Relaxed structures from a DFT study of an N dangling bond (backed by two Si) near the interface of Si3N4 on the polar faces of Al0.25Ga0.75N

They can include metastable forms and reference structures, such as a clean host or a free molecule. Learned potentials proposed many of the starting structures, and made any amorphous part.

A reaction's end (Al20Ga55H21N146Si50), relaxed in r2SCAN:
292
Lattice="11.4786 0 0 -0.4415 11.4701 0 -0.3003 -0.2072 23.7841" pbc="T T T"
H 7.271 10.32 0.018
N 10.196 1.203 0.474
N 0.042 6.633 0.54
N 9.174 4.41 0.68
N 6.99 1.982 0.781
N 3.831 2.717 0.834
N 0.749 3.524 0.838
N 6.089 5.029 0.767
N 2.125 8.9 0.837
N 10.562 9.683 0.817
N 4.303 11.082 0.776
N 1.635 0.419 0.943
N 3.101 5.808 0.942
N 8.303 7.372 0.917
N 5.243 8.044 0.907
N 7.467 10.425 1.003
Ga 8.741 2.5 1.241
Ga 10.139 7.859 1.328
Al 9.249 10.97 1.31
Ga 6.536 0.28 1.422
Ga 3.358 0.896 1.436
Al 0.404 1.681 1.353
Ga 5.688 3.191 1.397
Ga 10.951 4.874 1.399
Ga 7.835 5.574 1.444
Al 4.763 6.271 1.448
Ga 1.791 7.051 1.372
Al 0.839 10.19 1.409
Ga 2.578 4.1 1.455
Ga 6.986 8.634 1.54
Ga 3.901 9.332 1.492
N 9.227 10.939 3.229
N 0.357 1.756 3.269
N 8.79 2.517 3.25
N 10.964 4.847 3.31
N 10.102 7.844 3.289
N 0.861 10.078 3.32
N 6.527 0.208 3.369
N 3.49 0.956 3.382
N 5.661 3.323 3.355
N 2.575 4.058 3.402
N 7.824 5.549 3.367
N 4.824 6.33 3.37
N 1.735 7.114 3.369
N 6.947 8.615 3.448
N 3.896 9.322 3.418
Ga 1.683 0.447 3.918
Ga 10.097 1.243 3.94
Ga 6.997 2.015 3.93
Ga 9.201 4.288 3.95
Al 3.042 5.831 3.923
Ga 10.546 9.651 3.927
Ga 3.902 2.755 3.986
Ga 0.804 3.519 3.964
Al 6.087 5.058 3.972
Ga -0.033 6.611 3.989
Ga 8.332 7.344 3.974
Al 5.216 8.08 4.012
Al 2.136 8.858 3.994
Ga 7.455 10.436 3.966
Ga 4.343 11.145 4.032
N 2.998 5.845 5.849
N 1.693 0.461 5.891
N 10.097 1.229 5.892
N 6.987 1.959 5.901
N 3.895 2.752 5.929
N 0.774 3.545 5.919
N 9.252 4.301 5.9
N 6.106 5.044 5.857
N -0.031 6.559 5.94
N 8.336 7.361 5.911
N 5.191 8.131 5.891
N 2.164 8.853 5.896
N 10.536 9.653 5.879
N 7.422 10.457 5.919
N 4.369 11.13 5.983
Al 6.547 0.214 6.53
Ga 8.761 2.5 6.512
Ga 5.669 3.26 6.533
Ga 2.569 4.052 6.523
Al 10.982 4.803 6.521
Ga 7.873 5.558 6.496
Ga 4.774 6.321 6.517
Al 1.721 7.097 6.491
Ga 10.113 7.875 6.531
Ga 6.977 8.645 6.503
Al 3.893 9.367 6.523
Ga 0.831 10.146 6.548
Ga 9.211 10.917 6.541
Ga 3.453 0.965 6.562
Ga 0.385 1.739 6.558
N 6.537 0.216 8.434
N 10.992 4.791 8.418
N 7.827 5.554 8.432
N 1.726 7.097 8.381
N 6.945 8.626 8.447
N 3.922 9.33 8.413
N 3.422 1.002 8.525
N 0.418 1.701 8.529
N 8.758 2.503 8.454
N 5.631 3.285 8.491
N 2.611 4.007 8.484
N 4.828 6.316 8.476
N 10.107 7.912 8.472
N 0.847 10.192 8.522
N 9.212 10.915 8.493
Ga 9.2 4.312 9.029
Ga -0.038 6.603 9.027
Ga 8.315 7.36 9.015
Al 5.222 8.091 9.03
Ga 10.088 1.236 9.11
Ga 6.981 1.999 9.092
Al 3.898 2.757 9.103
Ga 0.842 3.518 9.133
Al 6.107 5.033 9.051
Ga 3.021 5.815 9.091
Ga 2.154 8.858 9.113
Ga 7.428 10.409 9.084
Ga 4.309 11.135 9.065
Al 1.718 0.454 9.169
Ga 10.559 9.694 9.19
N 6.128 5.002 10.944
N -0.017 6.643 10.95
N 8.343 7.382 10.923
N 5.21 8.088 10.916
N 3.902 2.765 11.003
N 9.194 4.313 10.952
N 2.965 5.842 11.038
N 7.431 10.412 11.046
N 4.263 11.05 11.006
N 1.688 0.455 11.095
N 10.069 1.296 11.055
N 7.039 1.981 11.064
N 0.818 3.496 11.133
N 2.179 8.807 11.081
N 10.558 9.755 11.209
Ga 10.967 4.868 11.527
Ga 6.464 0.168 11.59
Al 8.786 2.58 11.58
Ga 5.67 3.23 11.632
Ga 7.86 5.621 11.583
Ga 4.783 6.273 11.557
Ga 10.098 7.901 11.603
Ga 6.983 8.597 11.563
Al 3.928 9.268 11.607
Ga 3.476 0.969 11.712
Al 0.352 1.707 11.655
Al 1.669 7.071 11.677
Ga 2.604 4.058 11.784
Ga 9.13 11.026 11.757
Ga 0.943 10.118 11.87
H 0.228 1.508 13.233
H 3.725 1.126 13.29
N 6.092 0.008 13.422
N 8.941 2.946 13.387
N 10.792 5.203 13.454
N 8.073 5.772 13.499
N 5.006 6.112 13.455
N 1.393 7.152 13.549
N 9.991 7.819 13.496
N 6.978 8.284 13.451
N 4.056 8.695 13.557
N 5.574 3.144 13.726
N 2.951 4.277 13.658
N 9.021 -0.003 13.803
N 1.572 9.833 13.816
H 6.547 3.393 13.943
H -0.018 4.536 13.873
Si 9.146 4.567 13.935
Si 8.394 7.417 14.007
Si 5.487 7.621 14.044
H 4.26 9.63 13.95
Si -0.215 6.843 14.117
Si 4.554 4.658 14.212
H 0.443 2.651 14.295
Si 2.381 8.345 14.317
Si 5.602 1.343 14.447
H 9.32 10.972 14.354
Si 6.955 11.184 14.485
Si 8.837 1.722 14.566
N 0.549 3.39 15.004
N 7.258 1.386 15.145
Si 2.171 3.9 15.12
Si 0.893 10.605 15.11
N 1.523 0.807 15.378
N 10.667 10.649 15.533
N 9.2 4.322 15.604
N 3.368 2.74 15.709
N 8.463 7.859 15.715
N 4.656 0.465 15.771
N 10.092 1.838 15.77
N 5.686 7.657 15.756
N 6.587 10.179 15.79
N 4.708 4.838 15.945
N -0.385 6.794 15.87
Si 10.614 3.459 16.029
N 2.804 8.048 16.007
Si -0.103 0.81 16.137
Si 3.021 1.179 16.144
H 9.04 5.115 16.21
N 1.948 5.255 16.247
Si 7.033 8.59 16.297
Si 4.368 7.93 16.749
Si 4.538 3.347 16.84
Si 9.803 7.586 16.751
N 1.281 10.024 16.752
Si 5.266 10.866 16.779
H 6.424 2.07 16.927
Si 0.498 5.753 17.006
Si 3.441 5.396 17.054
Si -0.369 10.2 17.154
N 4.242 9.577 17.388
N 11.072 4.21 17.47
Si 2.506 9.167 17.454
N 5.696 2.369 17.583
H 6.809 6.047 17.694
N 2.592 1.353 17.792
N 10.297 8.918 17.796
N -0.148 0.317 17.863
N 9.397 6.435 17.944
N 6.852 0.123 18.033
N 4.052 6.704 17.953
N 7.081 8.768 18.011
N 3.491 4.007 18.056
H 2.033 0.618 18.196
N 0.605 6.748 18.444
H 8.748 2.139 18.495
Si 7.926 5.993 18.65
Si 7.37 10.361 18.738
Si 2.667 2.735 18.794
Si 10.06 3.887 18.909
Si 5.916 1.28 19.011
N 9.64 2.206 18.981
N 8.353 4.429 19.198
Si 10.566 6.513 19.227
N 2.105 8.851 19.192
Si 10.359 0.685 19.278
N 8.976 10.672 19.364
Si 10.109 9.297 19.499
Si 6.499 8.126 19.575
Si 4.272 6.28 19.676
N 4.977 -0.059 19.812
N 1.292 3.029 19.823
Si 1.604 7.269 19.796
N 10.927 4.979 19.935
N 3.805 2.308 19.984
N 5.423 4.907 20.02
N 2.563 5.861 20.132
N 7.497 6.864 20.104
N 4.891 7.925 20.128
N 6.397 2.48 20.233
N 9.9 7.771 20.174
N 6.637 9.756 20.176
Si 7.109 4.047 20.296
N 2.139 0.321 20.367
Si 1.716 10.065 20.437
Si 1.122 4.655 20.471
N -0.03 9.89 20.455
Si 4.892 3.374 20.613
Si 3.772 0.746 20.652
Si 4.78 9.739 20.659
Si 1.124 1.598 20.91
N 10.984 0.938 20.999
H -0.39 10.703 20.971
Si 8.694 7.375 21.325
N 0.705 7.371 21.419
H 0.163 8.235 21.377
N 3.136 9.879 21.532
Si 7.259 10.096 21.774
N 8.365 0.286 22.016
N 7.346 4.325 22.036
N 0.773 4.831 22.185
N 9.546 6.032 22.219
N 8.207 8.749 22.178
N 4.07 0.945 22.332
N 4.506 3.65 22.27
N 5.529 10.15 22.264
H 7.561 0.83 22.351
Si 9.804 1.259 22.374
N 1.665 2.298 22.396
N 10.106 3.039 22.379
H 5.467 6.144 22.395
Si -0.163 6.245 22.503
Si 8.956 4.407 22.689
Si 5.762 4.754 22.797
Si 4.048 10.83 22.811
Si 3.421 2.416 22.898
Si 0.368 3.352 22.898
H 1.9 8.673 23.599
H 10.209 9.453 23.577
H 7.944 7.323 23.69
H 4.973 7.895 23.67

A reaction's end (Al20Ga55H21N146Si50), relaxed in r2SCAN:
292
Lattice="11.4786 0 0 -0.4415 11.4701 0 -0.3003 -0.2072 23.7841" pbc="T T T"
H 7.267 10.317 0.018
N 10.195 1.204 0.475
N 0.042 6.634 0.54
N 9.172 4.412 0.681
N 6.988 1.983 0.78
N 3.831 2.717 0.835
N 0.749 3.525 0.839
N 6.088 5.029 0.768
N 2.123 8.899 0.836
N 10.56 9.682 0.817
N 4.302 11.082 0.775
N 1.634 0.418 0.94
N 3.1 5.807 0.942
N 8.301 7.372 0.918
N 5.242 8.043 0.907
N 7.465 10.424 1.002
Ga 8.738 2.502 1.243
Ga 10.139 7.858 1.329
Al 9.247 10.969 1.31
Ga 6.535 0.281 1.422
Ga 3.357 0.896 1.435
Al 0.404 1.681 1.353
Ga 5.687 3.191 1.398
Ga 10.95 4.875 1.4
Ga 7.833 5.574 1.446
Al 4.761 6.27 1.449
Ga 1.79 7.05 1.373
Al 0.837 10.189 1.409
Ga 2.578 4.1 1.457
Ga 6.985 8.633 1.54
Ga 3.899 9.332 1.492
N 9.225 10.936 3.228
N 0.356 1.754 3.268
N 8.787 2.514 3.25
N 10.962 4.845 3.31
N 10.101 7.84 3.289
N 0.859 10.075 3.319
N 6.525 0.206 3.368
N 3.488 0.953 3.381
N 5.66 3.32 3.355
N 2.574 4.056 3.403
N 7.822 5.546 3.368
N 4.822 6.327 3.37
N 1.734 7.11 3.37
N 6.945 8.612 3.448
N 3.895 9.319 3.417
Ga 1.681 0.443 3.918
Ga 10.095 1.24 3.939
Ga 6.995 2.012 3.931
Al 3.04 5.827 3.926
Ga 10.544 9.647 3.927
Ga 3.9 2.753 3.987
Ga 0.803 3.517 3.964
Ga 9.2 4.285 3.952
Al 6.085 5.055 3.974
Ga -0.035 6.607 3.991
Ga 8.33 7.341 3.976
Al 5.214 8.076 4.012
Al 2.134 8.854 3.994
Ga 7.453 10.433 3.967
Ga 4.341 11.142 4.031
N 1.69 0.455 5.889
N 10.093 1.223 5.891
N 6.984 1.954 5.901
N 3.892 2.747 5.928
N 0.772 3.54 5.918
N 9.251 4.296 5.901
N 6.104 5.039 5.859
N 2.996 5.838 5.85
N -0.033 6.553 5.941
N 8.333 7.356 5.912
N 5.189 8.125 5.892
N 2.162 8.846 5.895
N 10.532 9.646 5.878
N 7.419 10.451 5.918
N 4.367 11.124 5.982
Al 6.545 0.209 6.53
Ga 8.758 2.495 6.513
Ga 5.666 3.255 6.535
Ga 2.565 4.046 6.527
Al 10.981 4.796 6.525
Ga 7.871 5.553 6.499
Ga 4.771 6.315 6.52
Al 1.718 7.089 6.493
Ga 10.111 7.867 6.532
Ga 6.974 8.639 6.505
Al 3.891 9.36 6.522
Ga 0.828 10.139 6.545
Ga 9.208 10.912 6.541
Ga 3.451 0.96 6.56
Ga 0.381 1.734 6.555
N 6.534 0.209 8.433
N 10.992 4.779 8.421
N 7.824 5.546 8.434
N 1.724 7.086 8.382
N 6.943 8.619 8.449
N 3.92 9.321 8.412
N 3.421 0.995 8.521
N 0.413 1.692 8.523
N 8.754 2.496 8.454
N 5.627 3.278 8.493
N 2.605 3.997 8.487
N 4.824 6.308 8.478
N 10.105 7.9 8.473
N 0.842 10.18 8.516
N 9.208 10.908 8.493
Ga 9.199 4.305 9.033
Ga -0.04 6.59 9.033
Ga 8.313 7.352 9.017
Al 5.219 8.082 9.031
Ga 10.085 1.23 9.11
Ga 6.977 1.992 9.092
Al 3.894 2.75 9.106
Ga 0.839 3.502 9.146
Al 6.105 5.026 9.054
Ga 3.018 5.804 9.096
Ga 2.151 8.848 9.109
Ga 7.424 10.402 9.085
Ga 4.306 11.127 9.062
Al 1.714 0.445 9.154
Ga 10.554 9.683 9.185
N 6.126 4.995 10.948
N 8.341 7.374 10.925
N 5.208 8.079 10.918
N 3.897 2.755 11.006
N 9.193 4.306 10.953
N 2.961 5.828 11.042
N -0.017 6.625 10.954
N 7.424 10.405 11.047
N 4.26 11.041 11.004
N 1.685 0.438 11.067
N 10.063 1.291 11.053
N 7.033 1.974 11.063
N 0.814 3.465 11.149
N 2.175 8.796 11.078
N 10.549 9.743 11.204
Ga 10.97 4.846 11.546
Ga 6.458 0.164 11.589
Al 8.781 2.575 11.581
Ga 5.663 3.223 11.63
Ga 7.861 5.612 11.588
Ga 4.778 6.263 11.562
Ga 10.099 7.885 11.606
Ga 6.982 8.588 11.564
Al 3.924 9.26 11.602
Ga 3.465 0.957 11.695
Al 0.348 1.673 11.672
Al 1.669 7.058 11.679
Ga 2.594 4.044 11.807
Ga 0.931 10.11 11.838
Ga 9.126 11.022 11.752
H 0.23 1.288 13.221
H 3.637 1.096 13.279
N 6.079 0.021 13.425
N 8.925 2.946 13.384
N 10.805 5.172 13.461
N 8.073 5.769 13.502
N 5.003 6.111 13.461
N 10.002 7.802 13.499
N 6.981 8.283 13.454
N 1.399 7.148 13.552
N 4.052 8.696 13.557
N 5.565 3.14 13.73
N 2.943 4.281 13.673
N 9.007 0.004 13.8
N 1.556 9.83 13.807
H 6.537 3.4 13.939
H -0.039 4.444 13.903
Si 9.153 4.565 13.94
H 4.257 9.632 13.948
Si 8.4 7.411 14.008
Si 5.489 7.619 14.044
Si -0.209 6.807 14.119
Si 4.537 4.659 14.222
Si 2.38 8.342 14.313
H 9.301 10.975 14.341
H 1.399 1.429 14.512
Si 5.62 1.361 14.454
Si 6.948 11.188 14.482
Si 8.825 1.74 14.573
N 0.533 3.396 15.008
Si 2.095 3.912 15.118
Si 0.871 10.577 15.096
N 7.25 1.388 15.154
N 1.539 0.834 15.337
N 9.211 4.317 15.601
N 10.675 10.672 15.559
N 3.35 2.743 15.71
N 8.472 7.869 15.716
N 4.673 0.464 15.781
N 10.026 1.844 15.818
N 5.683 7.668 15.757
N 6.595 10.183 15.791
N -0.377 6.792 15.872
Si 10.666 3.47 15.992
N 4.722 4.839 15.951
N 2.796 8.097 16.016
Si -0.199 0.829 16.188
Si 3.091 1.184 16.185
H 9.047 5.104 16.212
N 1.973 5.296 16.255
Si 7.04 8.592 16.296
Si 9.818 7.589 16.747
N 1.329 10.146 16.747
Si 4.534 3.354 16.835
Si 4.369 7.941 16.756
Si 5.291 10.868 16.791
H 6.425 2.081 16.931
Si 0.501 5.732 17.005
Si 3.453 5.403 17.056
Si -0.335 10.225 17.181
Si 2.522 9.207 17.444
N 4.258 9.59 17.399
N 11.051 4.214 17.481
N 5.689 2.37 17.582
H 6.806 6.063 17.695
N 2.585 1.35 17.796
N 10.343 8.926 17.797
N -0.147 0.338 17.881
N 9.393 6.457 17.948
N 6.865 0.133 18.038
N 4.066 6.713 17.954
N 7.088 8.778 18.01
N 3.493 4.011 18.056
H 2.115 0.59 18.259
H 8.785 2.133 18.426
N 0.602 6.745 18.445
Si 7.925 6.004 18.648
Si 7.379 10.367 18.741
Si 2.665 2.748 18.795
Si 10.054 3.893 18.906
Si 5.922 1.289 19.013
N 9.625 2.209 18.998
N 8.347 4.44 19.195
Si 10.566 6.514 19.228
N 2.093 8.872 19.17
Si 10.348 0.7 19.307
N 8.986 10.674 19.362
Si 10.119 9.3 19.502
Si 6.502 8.135 19.575
Si 4.273 6.291 19.678
N 4.979 -0.051 19.809
N 1.293 3.037 19.825
Si 1.601 7.277 19.781
N 10.918 4.983 19.945
N 3.803 2.312 19.983
N 5.421 4.915 20.021
N 2.565 5.875 20.128
N 7.497 6.872 20.106
N 4.893 7.938 20.127
N 6.394 2.489 20.233
N 9.901 7.778 20.175
N 6.642 9.765 20.176
Si 7.108 4.056 20.295
N 2.14 0.329 20.363
Si 1.718 10.073 20.437
Si 1.116 4.665 20.469
N -0.026 9.898 20.46
Si 4.888 3.383 20.611
Si 3.775 0.752 20.654
Si 4.783 9.747 20.657
Si 1.127 1.608 20.911
N 10.986 0.946 21.006
H -0.388 10.707 20.981
Si 8.695 7.383 21.326
N 0.707 7.378 21.415
H 0.162 8.239 21.377
N 3.137 9.886 21.526
Si 7.261 10.103 21.776
N 8.366 0.294 22.012
N 7.347 4.329 22.036
N 0.776 4.837 22.186
N 9.545 6.04 22.221
N 8.21 8.758 22.179
H 7.559 0.839 22.341
N 4.07 0.948 22.332
N 4.505 3.655 22.269
N 5.53 10.157 22.262
Si 9.803 1.267 22.383
N 1.667 2.303 22.398
N 10.107 3.045 22.382
H 5.472 6.148 22.398
Si -0.161 6.25 22.502
Si 8.956 4.414 22.69
Si 5.763 4.757 22.799
Si 4.048 10.834 22.811
Si 3.422 2.421 22.899
Si 0.369 3.358 22.9
H 1.897 8.67 23.599
H 10.205 9.451 23.577
H 7.944 7.32 23.691
H 4.971 7.892 23.67

A reaction's end (Al20Ga55H21N146Si50), relaxed in HSE06:
292
Lattice="11.4786 0 0 -0.4415 11.4701 0 -0.3003 -0.2072 23.7841" pbc="T T T"
H 7.296 10.318 0.021
N 10.199 1.203 0.474
N 0.04 6.634 0.534
N 9.174 4.411 0.678
N 6.992 1.982 0.801
N 3.832 2.717 0.832
N 0.752 3.524 0.836
N 6.09 5.028 0.765
N 2.124 8.902 0.846
N 10.563 9.684 0.829
N 4.306 11.078 0.77
N 8.306 7.375 0.92
N 5.244 8.043 0.916
N 1.637 0.418 0.958
N 3.1 5.808 0.963
N 7.472 10.422 1.008
Ga 8.744 2.5 1.244
Ga 10.141 7.86 1.335
Al 9.252 10.972 1.32
Ga 6.539 0.276 1.423
Ga 3.364 0.895 1.435
Al 0.406 1.681 1.357
Ga 5.688 3.193 1.397
Ga 10.953 4.874 1.394
Ga 7.834 5.575 1.442
Ga 1.788 7.053 1.375
Al 0.839 10.191 1.425
Ga 2.58 4.096 1.458
Al 4.764 6.27 1.455
Ga 6.988 8.633 1.546
Ga 3.901 9.331 1.496
N 9.228 10.939 3.237
N 0.358 1.758 3.273
N 8.793 2.517 3.253
N 10.964 4.848 3.308
N 10.103 7.842 3.295
N 0.862 10.077 3.332
N 6.527 0.206 3.371
N 3.495 0.956 3.382
N 5.662 3.323 3.357
N 2.576 4.056 3.405
N 7.826 5.548 3.366
N 4.827 6.33 3.375
N 1.733 7.114 3.372
N 3.898 9.322 3.421
N 6.949 8.614 3.453
Ga 1.687 0.448 3.916
Ga 10.098 1.244 3.942
Ga 6.999 2.014 3.927
Al 3.042 5.83 3.92
Ga 10.547 9.648 3.932
Ga 3.904 2.756 3.989
Ga 0.803 3.522 3.965
Ga 9.203 4.288 3.951
Al 6.089 5.057 3.975
Ga -0.033 6.609 3.993
Ga 8.331 7.343 3.979
Al 5.216 8.08 4.015
Al 2.139 8.855 3.998
Ga 7.454 10.436 3.971
Ga 4.345 11.144 4.035
N 2.999 5.843 5.848
N 1.695 0.461 5.891
N 10.098 1.227 5.895
N 6.989 1.958 5.901
N 3.896 2.751 5.93
N 0.775 3.544 5.92
N 9.252 4.3 5.901
N 6.108 5.043 5.86
N -0.031 6.559 5.943
N 8.336 7.36 5.915
N 5.193 8.129 5.895
N 2.165 8.852 5.9
N 10.536 9.651 5.883
N 7.423 10.455 5.922
N 4.369 11.13 5.986
Al 6.548 0.213 6.532
Ga 8.762 2.499 6.513
Ga 5.669 3.258 6.533
Ga 2.57 4.052 6.521
Al 10.983 4.801 6.524
Ga 7.874 5.558 6.498
Ga 4.774 6.32 6.515
Al 1.723 7.094 6.491
Ga 10.113 7.873 6.535
Ga 6.976 8.644 6.506
Al 3.895 9.365 6.524
Ga 0.832 10.147 6.548
Ga 9.211 10.917 6.544
Ga 3.453 0.964 6.564
Ga 0.386 1.738 6.557
N 6.538 0.215 8.436
N 10.992 4.789 8.42
N 7.828 5.552 8.434
N 1.727 7.094 8.382
N 6.946 8.625 8.45
N 3.923 9.328 8.414
N 3.424 1 8.526
N 0.417 1.7 8.528
N 8.758 2.501 8.455
N 5.632 3.283 8.491
N 2.612 4.007 8.482
N 4.827 6.314 8.475
N 10.106 7.91 8.476
N 0.846 10.19 8.521
N 9.212 10.914 8.496
Ga 9.199 4.309 9.029
Ga -0.038 6.602 9.026
Ga 8.314 7.358 9.017
Al 5.223 8.088 9.029
Ga 10.088 1.235 9.109
Ga 6.981 1.998 9.092
Al 3.898 2.757 9.103
Ga 0.844 3.515 9.131
Al 6.107 5.032 9.052
Ga 3.022 5.814 9.091
Ga 2.155 8.856 9.11
Ga 7.427 10.408 9.086
Ga 4.311 11.133 9.065
Al 1.718 0.452 9.167
Ga 10.56 9.692 9.191
N 6.128 4.999 10.945
N -0.018 6.64 10.95
N 8.342 7.379 10.925
N 5.211 8.083 10.917
N 3.902 2.764 11.003
N 9.195 4.312 10.953
N 2.964 5.841 11.038
N 7.43 10.409 11.049
N 4.265 11.045 11.005
N 1.687 0.451 11.09
N 10.068 1.294 11.052
N 7.038 1.979 11.063
N 0.82 3.496 11.127
N 2.177 8.805 11.078
N 10.557 9.753 11.211
Ga 10.968 4.864 11.527
Ga 6.465 0.166 11.594
Al 0.353 1.708 11.646
Al 8.786 2.578 11.578
Ga 5.669 3.227 11.629
Ga 7.861 5.618 11.582
Ga 4.782 6.27 11.559
Ga 10.097 7.898 11.604
Ga 6.982 8.593 11.566
Al 3.926 9.263 11.602
Ga 3.476 0.965 11.704
Al 1.668 7.071 11.677
Ga 2.604 4.057 11.782
Ga 9.131 11.026 11.755
Ga 0.942 10.116 11.866
H 0.236 1.507 13.225
H 3.709 1.12 13.287
N 6.096 0.023 13.427
N 8.943 2.944 13.384
N 10.796 5.197 13.454
N 8.076 5.765 13.497
N 5.008 6.101 13.456
N 1.387 7.156 13.549
N 9.985 7.81 13.496
N 6.974 8.273 13.452
N 4.053 8.686 13.555
N 5.57 3.138 13.733
N 2.948 4.278 13.66
N 9.02 0.004 13.809
N 1.57 9.832 13.816
H 6.54 3.392 13.946
H -0.019 4.533 13.877
Si 9.152 4.564 13.93
H 4.259 9.618 13.945
Si 8.39 7.407 14.008
Si 5.484 7.612 14.042
Si -0.22 6.838 14.115
Si 4.548 4.651 14.217
H 0.452 2.649 14.308
Si 2.378 8.346 14.315
H 9.318 10.983 14.36
Si 5.61 1.353 14.456
Si 6.955 11.195 14.491
Si 8.842 1.726 14.568
N 0.555 3.39 15.01
Si 2.174 3.907 15.126
Si 0.897 10.605 15.112
N 7.263 1.391 15.152
N 1.528 0.807 15.382
N 10.673 10.655 15.532
N 9.205 4.317 15.597
N 3.369 2.746 15.709
N 8.458 7.854 15.715
N 4.66 0.478 15.771
N 10.102 1.84 15.767
N 5.684 7.657 15.754
N 6.585 10.182 15.789
N 4.697 4.839 15.949
N -0.391 6.789 15.867
Si 10.618 3.461 16.026
N 2.804 8.049 16.006
Si -0.096 0.811 16.137
Si 3.024 1.186 16.145
H 9.042 5.107 16.204
N 1.942 5.256 16.254
Si 7.03 8.592 16.29
Si 9.801 7.583 16.749
Si 4.369 7.934 16.747
N 1.28 10.023 16.749
Si 4.53 3.349 16.844
Si 5.267 10.871 16.777
H 6.411 2.061 16.928
Si 0.487 5.753 17.007
Si 3.435 5.4 17.057
Si -0.369 10.201 17.151
Si 2.506 9.164 17.446
N 4.238 9.581 17.377
N 11.065 4.217 17.468
N 5.685 2.365 17.581
H 6.809 6.054 17.698
N 2.588 1.363 17.79
N 10.295 8.917 17.788
N -0.147 0.317 17.861
N 9.4 6.434 17.944
N 6.84 0.126 18.033
N 4.048 6.708 17.952
N 7.077 8.774 18.006
N 3.493 4.012 18.062
H 2.024 0.63 18.191
N 0.601 6.751 18.44
H 8.741 2.149 18.533
Si 7.929 5.997 18.652
Si 7.364 10.366 18.731
Si 2.673 2.737 18.798
Si 10.061 3.895 18.907
Si 5.9 1.286 19.011
N 9.65 2.214 18.979
N 8.354 4.435 19.202
Si 10.566 6.518 19.228
N 2.107 8.849 19.184
Si 10.363 0.689 19.276
N 8.973 10.677 19.353
Si 10.105 9.302 19.488
Si 6.498 8.13 19.569
Si 4.27 6.284 19.672
N 4.978 -0.059 19.812
N 1.301 3.036 19.828
Si 1.6 7.27 19.787
N 10.931 4.983 19.933
N 3.815 2.299 19.98
N 5.421 4.912 20.03
N 2.56 5.866 20.127
N 7.495 6.866 20.101
N 4.892 7.931 20.12
N 6.396 2.49 20.226
N 9.894 7.779 20.171
N 6.638 9.758 20.17
Si 7.103 4.061 20.296
N 2.137 0.324 20.36
N -0.028 9.894 20.436
Si 1.717 10.068 20.422
Si 1.125 4.664 20.469
Si 4.893 3.373 20.613
Si 3.77 0.737 20.655
Si 4.782 9.746 20.652
Si 1.127 1.604 20.907
N 10.988 0.939 20.999
H -0.385 10.706 20.953
Si 8.689 7.378 21.32
H 0.147 8.225 21.349
N 0.693 7.366 21.4
N 3.139 9.893 21.517
Si 7.26 10.094 21.768
N 8.374 0.278 22.021
N 7.346 4.327 22.035
N 0.771 4.831 22.183
N 9.543 6.032 22.213
N 8.197 8.744 22.177
H 7.568 0.826 22.338
N 4.066 0.943 22.333
N 4.506 3.646 22.269
N 5.53 10.152 22.254
Si 9.811 1.256 22.377
N 1.666 2.3 22.396
N 10.107 3.036 22.384
H 5.461 6.141 22.395
Si -0.17 6.241 22.493
Si 8.956 4.407 22.689
Si 5.761 4.752 22.794
Si 4.051 10.831 22.804
Si 3.42 2.415 22.895
Si 0.367 3.351 22.896
H 1.892 8.684 23.611
H 10.216 9.459 23.591
H 7.953 7.331 23.695
H 4.974 7.887 23.681
